Relaxed structures: Pnma GeS(100) on P-3m1 Ag2BaS2(0001)

2 cells of GeS(100) on 2 of Ag2BaS2(0001), with [001] along [11-20]; the film is strained by +4.7% and −1.3% in the plane and −0.7% along its normal. The learned potential PET-MAD placed the film on the substrate, for up to three pairs of terminations. DFT then relaxed up to 6 Å on each side of the interface, with the rest of the substrate held and the rest of the film rigid, and the same atoms of each slab alone.

The interface (16 Ag, 8 Ba, 20 Ge and 36 S atoms), relaxed in r2SCAN+rVV10:
80
Lattice="4.3526 0 0 0 7.5389 0 0 0 67.2" pbc="T T F"
Ag 2.178 1.256 7.212
Ag 0.002 5.025 7.212
S 0.001 2.513 7.684
S 2.178 6.282 7.684
Ba 0.002 0 9.613
Ba 2.179 3.77 9.613
S 2.179 1.255 11.456
S 0.003 5.025 11.456
Ag 0 2.513 12.34
Ag 2.176 6.282 12.34
Ag 2.176 1.256 14.12
Ag 0 5.026 14.12
S 0 2.513 14.989
S 2.176 6.282 14.989
Ba 0 0 16.832
Ba 2.176 3.77 16.832
S 2.176 1.256 18.675
S 0 5.026 18.675
Ag 0 2.513 19.543
Ag 2.176 6.282 19.543
Ag 2.176 1.256 21.323
Ag 0 5.026 21.323
S 0 2.513 22.192
S 2.176 6.282 22.192
Ba 0 0 24.035
Ba 2.176 3.77 24.035
S 2.176 1.256 25.878
S 0 5.026 25.878
Ag 0 2.513 26.746
Ag 2.176 6.282 26.746
Ag 2.176 1.256 28.526
Ag 0 5.026 28.526
S 0.013 2.514 29.4
S 2.188 6.28 29.39
Ba 0.017 7.527 31.238
Ba 2.199 3.78 31.25
S 2.205 1.26 33.095
S 0.026 5.024 33.172
Ag 0.047 2.489 33.774
Ag 2.169 6.298 33.865
Ge 2.937 3.195 36.294
Ge 3.025 6.863 36.316
S 0.166 1.264 36.52
S 0.217 5.01 36.672
S 2.372 6.922 38.62
S 2.363 3.125 38.651
Ge 0.782 1.255 38.885
Ge 0.809 5.018 38.986
Ge 4.097 3.136 41.557
Ge 4.097 6.906 41.557
S 2.523 1.256 41.845
S 2.523 5.025 41.845
S 0.347 3.143 43.901
S 0.347 6.912 43.901
Ge 1.917 1.252 44.19
Ge 1.917 5.022 44.19
Ge 3.01 3.187 46.782
Ge 3.01 6.956 46.782
S 0.228 1.297 47.07
S 0.228 5.067 47.07
S 2.405 3.176 49.124
S 2.405 6.946 49.124
Ge 0.835 1.295 49.413
Ge 0.835 5.065 49.413
Ge 4.097 3.136 52.008
Ge 4.097 6.906 52.008
S 2.523 1.256 52.296
S 2.523 5.025 52.296
S 0.347 3.143 54.352
S 0.347 6.912 54.352
Ge 1.917 1.252 54.641
Ge 1.917 5.022 54.641
Ge 2.927 3.152 57.34
Ge 2.927 6.922 57.34
S 0.151 1.264 57.621
S 0.151 5.033 57.621
S 2.311 3.152 59.654
S 2.311 6.921 59.654
Ge 0.732 1.265 59.938
Ge 0.732 5.035 59.938

The strained slab of Pnma GeS(100) alone (20 Ge and 20 S atoms), relaxed in r2SCAN+rVV10:
40
Lattice="4.3526 0 0 0 7.5389 0 0 0 38.4" pbc="T T F"
Ge 3.029 3.155 7.391
Ge 3.029 6.924 7.391
S 0.258 1.27 7.657
S 0.258 5.039 7.657
S 2.446 3.155 9.709
S 2.445 6.924 9.709
Ge 0.864 1.27 9.985
Ge 0.864 5.039 9.985
Ge 4.202 3.146 12.655
Ge 4.202 6.915 12.655
S 2.627 1.265 12.943
S 2.627 5.035 12.943
S 0.451 3.152 14.999
S 0.451 6.921 14.999
Ge 2.021 1.262 15.289
Ge 2.021 5.031 15.289
Ge 3.115 3.196 17.88
Ge 3.115 6.966 17.88
S 0.332 1.307 18.168
S 0.332 5.076 18.168
S 2.51 3.186 20.222
S 2.51 6.955 20.222
Ge 0.939 1.305 20.511
Ge 0.939 5.074 20.511
Ge 4.202 3.146 23.106
Ge 4.202 6.915 23.106
S 2.627 1.265 23.394
S 2.627 5.035 23.394
S 0.451 3.152 25.45
S 0.451 6.921 25.45
Ge 2.021 1.262 25.739
Ge 2.021 5.031 25.739
Ge 3.031 3.162 28.438
Ge 3.031 6.931 28.438
S 0.256 1.273 28.72
S 0.256 5.043 28.72
S 2.415 3.161 30.752
S 2.415 6.931 30.752
Ge 0.837 1.275 31.036
Ge 0.837 5.044 31.036
